Relaxed structures: Ga2SSe2

One point defect at a time was put into Ga2SSe2: Se-on-S antisite; Ga vacancy; Se vacancy. The perfect cell has 45 atoms. Its lattice was held, and the atoms relaxed.

Ga2SSe2 (Imm2), relaxed in HSE06:
{"group": "Imm2", "cell": {"a": 3.847, "b": 11.428, "c": 5.607}, "sites": [["Ga", "4d", 0, 0.1572, 0.0012], ["S", "2a", 0, 0, 0.7698], ["Se", "4d", 0, 0.3397, 0.7741]]}

A neutral Se-on-S antisite in Ga2SSe2 (Imm2), 45-atom cell, relaxed in HSE06:
{"group": "Imm2", "cell": {"a": 11.428, "b": 11.542, "c": 16.82}, "sites": [["Ga", "4c", 0.1571, 0, 0.666], ["Ga", "4c", 0.1573, 0, 0.3328], ["Ga", "4c", 0.1617, 0, 0.9995], ["Ga", "8e", 0.1566, 0.3333, 0.6663], ["Ga", "8e", 0.1572, 0.3332, 0.3325], ["Ga", "8e", 0.1573, 0.3332, 0.9994], ["S", "2a", 0, 0, 0.4098], ["S", "2a", 0, 0, 0.7432], ["S", "4d", 0, 0.3323, 0.744], ["S", "4d", 0, 0.333, 0.4096], ["S", "4d", 0, 0.3346, 0.0763], ["Se", "2a", 0, 0, 0.0842], ["Se", "4c", 0.1563, 0.5, 0.5754], ["Se", "4c", 0.1603, 0.5, 0.2416], ["Se", "4c", 0.1605, 0.5, 0.9084], ["Se", "8e", 0.1603, 0.1668, 0.5752], ["Se", "8e", 0.1606, 0.1666, 0.2417], ["Se", "8e", 0.1609, 0.1664, 0.9085]]}

A neutral Se-on-S antisite in Ga2SSe2 (Imm2), 45-atom cell, relaxed in PBEsol:
{"group": "Imm2", "cell": {"a": 11.281, "b": 11.429, "c": 16.414}, "sites": [["Ga", "4c", 0.1568, 0, 0.6666], ["Ga", "4c", 0.1569, 0, 0.3334], ["Ga", "4c", 0.1612, 0, 0.9998], ["Ga", "8e", 0.1563, 0.3333, 0.6668], ["Ga", "8e", 0.1568, 0.3333, 0.3331], ["Ga", "8e", 0.1569, 0.3332, 0.9999], ["S", "2a", 0, 0, 0.4148], ["S", "2a", 0, 0, 0.7482], ["S", "4d", 0, 0.3325, 0.7488], ["S", "4d", 0, 0.333, 0.4146], ["S", "4d", 0, 0.3346, 0.0814], ["Se", "2a", 0, 0, 0.089], ["Se", "4c", 0.1509, 0.5, 0.5724], ["Se", "4c", 0.1546, 0.5, 0.2386], ["Se", "4c", 0.1547, 0.5, 0.9054], ["Se", "8e", 0.1546, 0.1668, 0.5721], ["Se", "8e", 0.1549, 0.1666, 0.2387], ["Se", "8e", 0.1551, 0.1664, 0.9054]]}

A neutral Se-on-S antisite in Ga2SSe2 (Imm2), 45-atom cell, relaxed in r2SCAN:
{"group": "Imm2", "cell": {"a": 11.394, "b": 11.508, "c": 16.687}, "sites": [["Ga", "4c", 0.1569, 0, 0.6662], ["Ga", "4c", 0.157, 0, 0.333], ["Ga", "4c", 0.1614, 0, 0.9995], ["Ga", "8e", 0.1564, 0.3333, 0.6665], ["Ga", "8e", 0.1569, 0.3333, 0.3327], ["Ga", "8e", 0.157, 0.3333, 0.9995], ["S", "2a", 0, 0, 0.4111], ["S", "2a", 0, 0, 0.7445], ["S", "4d", 0, 0.3324, 0.7452], ["S", "4d", 0, 0.3331, 0.4109], ["S", "4d", 0, 0.3346, 0.0776], ["Se", "2a", 0, 0, 0.0852], ["Se", "4c", 0.1554, 0.5, 0.5746], ["Se", "4c", 0.1591, 0.5, 0.2408], ["Se", "4c", 0.1593, 0.5, 0.9076], ["Se", "8e", 0.1591, 0.1667, 0.5744], ["Se", "8e", 0.1595, 0.1666, 0.241], ["Se", "8e", 0.1597, 0.1664, 0.9077]]}

A neutral Ga vacancy in Ga2SSe2 (Imm2), 45-atom cell, spin-polarized, relaxed in HSE06:
44
Lattice="0 -11.4284 0 -11.5418 0 0 5.7709 5.7142 -8.4099" pbc="T T T"
Ga 1.792 -3.981 -8.408
Ga 5.735 -3.842 -8.403
S -3.774 0.145 -6.981
Se -0.021 -3.962 -6.901
Se -3.825 -3.817 -6.944
Se 3.796 -3.848 -6.914
S 3.613 0.035 -6.917
Se 0.008 3.479 -6.87
Se -3.825 3.937 -6.906
Se 3.843 3.896 -6.897
Ga -3.833 -1.707 -5.758
Ga 3.801 -1.782 -5.639
S -0.307 -0.827 -5.599
Ga 3.793 1.823 -5.616
Ga -3.913 1.886 -5.609
Ga -0.126 1.527 -5.286
S -5.755 -5.719 -4.177
S -1.867 -5.597 -4.177
Se -5.731 -1.781 -4.19
Se -1.912 -1.458 -4.151
S 1.913 -5.706 -4.133
Se -5.825 1.847 -4.097
Se 1.928 1.836 -3.995
Se 2.079 -1.73 -3.907
Se -2.09 1.977 -3.949
Ga -1.733 -3.758 -2.951
Ga -5.703 -3.885 -2.935
Ga -5.805 -7.472 -2.816
Ga 1.903 -7.463 -2.781
Ga -1.979 -7.311 -2.756
Ga -9.51 -3.908 -2.849
Se -3.714 -3.787 -1.489
Se -7.704 -7.613 -1.284
Se -3.917 -7.531 -1.261
Se -0.029 -7.458 -1.262
Se -7.583 -3.954 -1.332
Se 0.071 -3.796 -1.331
S -7.713 -0.134 -1.334
S -3.843 -0.064 -1.314
S -0.017 0.074 -1.299
Ga -7.582 -9.754 -0.021
Ga -7.65 -1.902 -0.003
Ga -3.849 -1.844 -0.004
Ga -11.525 -1.73 -0.014

A neutral Ga vacancy in Ga2SSe2 (Imm2), 45-atom cell, spin-polarized, relaxed in PBEsol:
44
Lattice="0 -11.2808 0 -11.4291 0 0 5.7145 5.6404 -8.207" pbc="T T T"
Ga 5.649 -3.794 -8.204
S -3.771 0.147 -6.882
S 3.566 0.023 -6.807
Se -0.043 -4.025 -6.698
Se 3.736 -3.853 -6.687
Se -3.813 -3.835 -6.727
Se 3.811 3.916 -6.679
Se -3.777 3.953 -6.698
Se 0.023 3.567 -6.64
Ga -3.808 -1.683 -5.613
S -0.346 -0.799 -5.648
Ga 3.724 -1.75 -5.452
Ga 3.741 1.796 -5.484
Ga -3.869 1.862 -5.47
Ga -0.129 1.505 -5.229
S -1.847 -5.531 -4.163
S -5.704 -5.643 -4.146
S 1.91 -5.626 -4.088
Se -1.86 -1.398 -4.07
Se -5.675 -1.7 -4.03
Se 1.895 1.746 -3.851
Se -5.773 1.766 -3.949
Se -2.062 1.901 -3.8
Se 2.044 -1.683 -3.726
Ga -5.628 -3.837 -2.854
Ga -1.66 -3.689 -2.936
Ga -5.759 -7.375 -2.757
Ga -9.359 -3.86 -2.751
Ga 1.862 -7.373 -2.727
Ga -1.965 -7.205 -2.697
Se -3.625 -3.784 -1.433
S -7.602 -0.148 -1.401
S -3.8 -0.049 -1.376
S -0.012 0.073 -1.343
Se -7.645 -7.462 -1.2
Se -3.896 -7.36 -1.173
Se -0.04 -7.294 -1.172
Se -7.452 -4.004 -1.198
Se 0.085 -3.821 -1.249
Ga -7.556 -9.628 -0.035
Ga -3.938 -9.556 -0.014
Ga -7.567 -1.89 -0.01
Ga -3.797 -1.807 -0.022
Ga -11.41 -1.715 -0.024

A neutral Ga vacancy in Ga2SSe2 (Imm2), 45-atom cell, spin-polarized, relaxed in r2SCAN:
44
Lattice="0 -11.3936 0 -11.5076 0 0 5.7538 5.6968 -8.3433" pbc="T T T"
Ga 1.787 -3.955 -8.34
Ga 5.696 -3.836 -8.334
Se -3.832 -3.825 -6.875
S 3.599 0.025 -6.864
S -3.816 0.145 -6.944
Se -0.04 -3.998 -6.84
Se 3.77 -3.846 -6.833
Se 0.021 3.533 -6.798
Se -3.807 3.938 -6.842
Se 3.838 3.9 -6.827
Ga -3.829 -1.702 -5.711
S -0.348 -0.777 -5.698
Ga 3.774 -1.773 -5.554
Ga 3.771 1.814 -5.569
Ga -3.904 1.878 -5.561
Ga -0.133 1.534 -5.287
S -5.737 -5.7 -4.154
S -1.862 -5.587 -4.167
Se -1.88 -1.449 -4.164
S 1.923 -5.692 -4.102
Se -5.706 -1.768 -4.134
Se -5.814 1.832 -4.047
Se 1.905 1.811 -3.955
Se -2.08 1.967 -3.909
Se 2.078 -1.745 -3.831
Ga -1.689 -3.74 -2.959
Ga -5.667 -3.876 -2.899
Ga 1.88 -7.451 -2.762
Ga -5.798 -7.449 -2.792
Ga -9.436 -3.907 -2.802
Ga -1.984 -7.285 -2.732
Se -3.666 -3.771 -1.478
S -7.657 -0.144 -1.354
Se -7.695 -7.582 -1.256
Se -7.518 -3.986 -1.266
Se 0.084 -3.805 -1.308
S -3.824 -0.044 -1.329
S -0.011 0.072 -1.306
Se -3.92 -7.481 -1.226
Se -0.042 -7.424 -1.232
Ga -7.594 -9.722 -0.025
Ga -7.62 -1.908 -0.003
Ga -3.823 -1.823 -0.016
Ga -11.488 -1.731 -0.019

A neutral Se vacancy in Ga2SSe2 (Imm2), 45-atom cell, relaxed in HSE06:
44
Lattice="0 -11.4284 0 -11.5418 0 0 5.7709 5.7142 -8.4099" pbc="T T T"
Ga 1.947 3.813 -8.345
Ga -1.881 4.097 -8.315
Ga -1.63 -3.574 -7.839
S -0.061 -0.048 -6.974
Se 3.923 -3.956 -6.932
S -3.914 0.035 -6.862
S 3.832 -0.012 -6.934
Se 3.878 3.85 -6.868
Se 0.053 3.824 -6.807
Se -3.859 3.94 -6.848
Se -3.868 -3.797 -6.737
Ga -0.438 -2.091 -6.055
Ga 3.665 -1.826 -5.669
Ga -7.686 1.749 -5.585
Ga 0.036 1.674 -5.596
Ga -3.845 1.845 -5.597
Ga -4.041 -1.718 -5.505
Se 1.589 -2.044 -4.436
S 1.984 -5.759 -4.09
S -1.872 -5.665 -4.128
Se -2.021 -1.797 -4.116
Se -1.901 1.849 -4.076
Se -5.759 1.853 -4.054
S -5.721 -5.69 -4.048
Se -6.005 -1.805 -4.05
Se 1.962 1.759 -4.038
Ga -1.815 -7.47 -2.854
Ga 1.843 -3.9 -2.88
Ga -9.522 -7.548 -2.778
Ga -5.806 -7.499 -2.766
Ga -5.884 -3.886 -2.765
Ga -2.001 -3.858 -2.833
S -3.948 -0.156 -1.35
Se -3.761 -7.607 -1.293
Se 0.072 -7.544 -1.275
Se -3.909 -3.923 -1.285
Se -0.055 -3.868 -1.312
Se -7.811 -3.676 -1.28
S 0.041 0.005 -1.3
Se -7.653 -7.457 -1.209
S -7.468 0.377 -0.856
Ga -3.277 -9.769 -0.412
Ga -11.365 -9.629 -0.001
Ga -11.514 -1.809 -0.01

A neutral Se vacancy in Ga2SSe2 (Imm2), 45-atom cell, relaxed in PBEsol:
44
Lattice="0 -11.2808 0 -11.4291 0 0 5.7145 5.6404 -8.207" pbc="T T T"
Ga 1.923 3.762 -8.137
Ga -1.865 4.05 -8.132
Ga -1.608 -3.531 -7.668
S -0.055 -0.042 -6.879
S -3.869 0.035 -6.778
S 3.807 -0.013 -6.847
Se 3.885 -3.971 -6.712
Se 0.045 3.839 -6.586
Se 3.839 3.858 -6.645
Se -3.822 3.957 -6.632
Se -3.82 -3.806 -6.529
Ga -0.412 -2.075 -5.916
Ga 3.638 -1.805 -5.548
Ga -7.61 1.716 -5.455
Ga 0.039 1.651 -5.465
Ga -3.807 1.82 -5.471
Ga -3.997 -1.687 -5.378
Se 1.567 -1.95 -4.289
S 1.96 -5.688 -4.074
S -1.85 -5.586 -4.108
S -5.662 -5.619 -4.031
Se -1.984 -1.713 -3.978
Se -5.95 -1.722 -3.901
Se 1.944 1.662 -3.886
Se -5.698 1.764 -3.905
Se -1.885 1.766 -3.926
Ga -1.799 -7.365 -2.793
Ga 1.824 -3.861 -2.813
Ga -1.982 -3.81 -2.768
Ga -9.432 -7.456 -2.729
Ga -5.743 -7.398 -2.704
Ga -5.827 -3.845 -2.705
S -3.932 -0.168 -1.385
S 0.028 0.002 -1.345
Se -3.728 -7.452 -1.204
Se 0.072 -7.383 -1.197
Se -3.873 -3.944 -1.206
Se -0.057 -3.885 -1.228
Se -7.738 -3.7 -1.191
Se -7.587 -7.285 -1.142
S -7.41 0.383 -0.926
Ga -3.247 -9.65 -0.414
Ga -11.255 -9.509 -0.011
Ga -11.403 -1.782 -0.012

A neutral Se vacancy in Ga2SSe2 (Imm2), 45-atom cell, relaxed in r2SCAN:
44
Lattice="0 -11.3936 0 -11.5076 0 0 5.7538 5.6968 -8.3433" pbc="T T T"
Ga 1.94 3.805 -8.276
Ga -1.877 4.087 -8.256
Ga -1.618 -3.566 -7.788
Se 3.908 -3.957 -6.862
S -0.065 -0.046 -6.938
S 3.82 -0.013 -6.9
S -3.903 0.037 -6.83
Se 3.868 3.849 -6.798
Se -3.846 3.942 -6.778
Se -3.852 -3.795 -6.679
Se 0.05 3.829 -6.739
Ga -0.42 -2.092 -6.014
Ga 3.662 -1.819 -5.627
Ga 0.036 1.668 -5.554
Ga -3.832 1.837 -5.554
Ga -4.025 -1.709 -5.465
Ga -7.662 1.739 -5.543
Se 1.59 -2.021 -4.386
S 1.973 -5.744 -4.079
S -1.872 -5.649 -4.114
Se -2.007 -1.782 -4.077
S -5.709 -5.67 -4.038
Se -5.984 -1.784 -4.002
Se 1.957 1.735 -3.993
Se -5.741 1.835 -4.007
Se -1.896 1.83 -4.029
Ga 1.839 -3.895 -2.857
Ga -9.5 -7.528 -2.763
Ga -1.814 -7.446 -2.832
Ga -1.994 -3.849 -2.811
Ga -5.79 -7.47 -2.747
Ga -5.866 -3.875 -2.745
S -3.931 -0.152 -1.353
Se -3.759 -7.566 -1.263
Se 0.069 -7.511 -1.252
Se -3.897 -3.923 -1.262
Se -0.055 -3.874 -1.287
Se -7.787 -3.683 -1.253
S 0.053 -0.004 -1.312
Se -7.636 -7.416 -1.192
S -7.455 0.375 -0.879
Ga -3.287 -9.731 -0.398
Ga -11.333 -9.608 -0.008
Ga -11.477 -1.805 -0.01
